Relaxed surfaces of Pd2MnIn (Fm-3m)

Miller indices refer to the conventional cell with roughly a = 6.4 Å. A slab's termination, or an adsorbate's site, needn't be the most stable one. Unless it was free, the lattice is the bulk crystal's, which may come from another functional.

A (111) slab (4 In, 4 Mn and 8 Pd atoms, net moment 18.4 μB), relaxed in RPBE:
16
Lattice="4.5849 0 0 0 7.9412 0 0 0 21.8271" pbc="T T F"
Mn 0 7.912 7.456
Pd 0 2.605 8.288
Pd 2.292 6.666 8.257
In 2.292 1.361 8.895
In 0 5.266 8.958
Pd 2.292 3.988 9.964
Pd 0 7.936 10.099
Mn 0 2.675 10.906
Mn 2.292 6.59 10.921
Pd 2.292 1.329 11.728
Pd 0 5.277 11.863
In 2.292 3.998 12.869
In 0 7.904 12.932
Pd 2.292 6.659 13.539
Pd 0 2.598 13.57
Mn 2.292 1.353 14.371

A (111) slab with O added as an adsorbate (8 In, 8 Mn, 1 O and 16 Pd atoms, net moment 35.5 μB), relaxed in RPBE with the first 18 atoms held:
33
Lattice="4.5849 7.9412 0 -4.5849 7.9412 0 0 0 21.8271" pbc="T T F"
Mn 0 7.912 6.206
Mn 0 15.853 6.206
Pd 0 2.605 7.038
Pd -2.292 6.666 7.007
Pd 2.292 6.666 7.007
Pd 0 10.547 7.038
In -2.292 9.302 7.645
In 2.292 9.302 7.645
In 0 5.266 7.708
In 0 13.208 7.708
Pd -2.292 3.988 8.714
Pd 2.292 3.988 8.714
Pd 0 7.936 8.849
Pd 0 15.877 8.849
Mn 0 2.675 9.656
Mn -2.292 6.59 9.671
Mn 2.292 6.59 9.671
Mn 0 10.616 9.656
Pd -2.292 9.27 10.464
Pd 2.292 9.257 10.484
Pd 0.009 5.282 10.601
Pd -0.009 13.223 10.601
In -2.292 4.001 11.611
In 2.292 3.977 11.626
In -4.559 7.916 11.687
In -0.026 7.916 11.687
Pd 0.004 2.603 12.301
Pd -2.292 6.657 12.278
Pd 2.292 6.668 12.263
Pd -0.004 10.544 12.301
Mn 2.292 9.294 13.125
Mn -2.292 9.293 13.247
O -2.292 9.317 14.868

A (111) slab with CO added as an adsorbate (1 C, 8 In, 8 Mn, 1 O and 16 Pd atoms, net moment 35.9 μB), relaxed in RPBE with the first 18 atoms held:
34
Lattice="4.5849 7.9412 0 -4.5849 7.9412 0 0 0 21.8271" pbc="T T F"
Mn 0 7.912 6.206
Mn 0 15.853 6.206
Pd 0 2.605 7.038
Pd -2.292 6.666 7.007
Pd 2.292 6.666 7.007
Pd 0 10.547 7.038
In -2.292 9.302 7.645
In 2.292 9.302 7.645
In 0 5.266 7.708
In 0 13.208 7.708
Pd -2.292 3.988 8.714
Pd 2.292 3.988 8.714
Pd 0 7.936 8.849
Pd 0 15.877 8.849
Mn 0 2.675 9.656
Mn -2.292 6.59 9.671
Mn 2.292 6.59 9.671
Mn 0 10.616 9.656
Pd 2.292 9.317 10.447
Pd -2.292 9.252 10.458
Pd 0.007 5.283 10.596
Pd -0.007 13.224 10.596
In 2.292 3.988 11.599
In -2.292 3.984 11.656
In 0.04 7.889 11.656
In 4.545 7.889 11.656
Pd -0.002 2.58 12.303
Pd -2.292 6.676 12.275
Pd 0.002 10.521 12.303
Pd 2.293 6.594 12.495
Mn 2.293 9.196 13.147
Mn -2.292 9.29 13.096
C 2.294 7.646 14.417
O 2.295 7.091 15.454
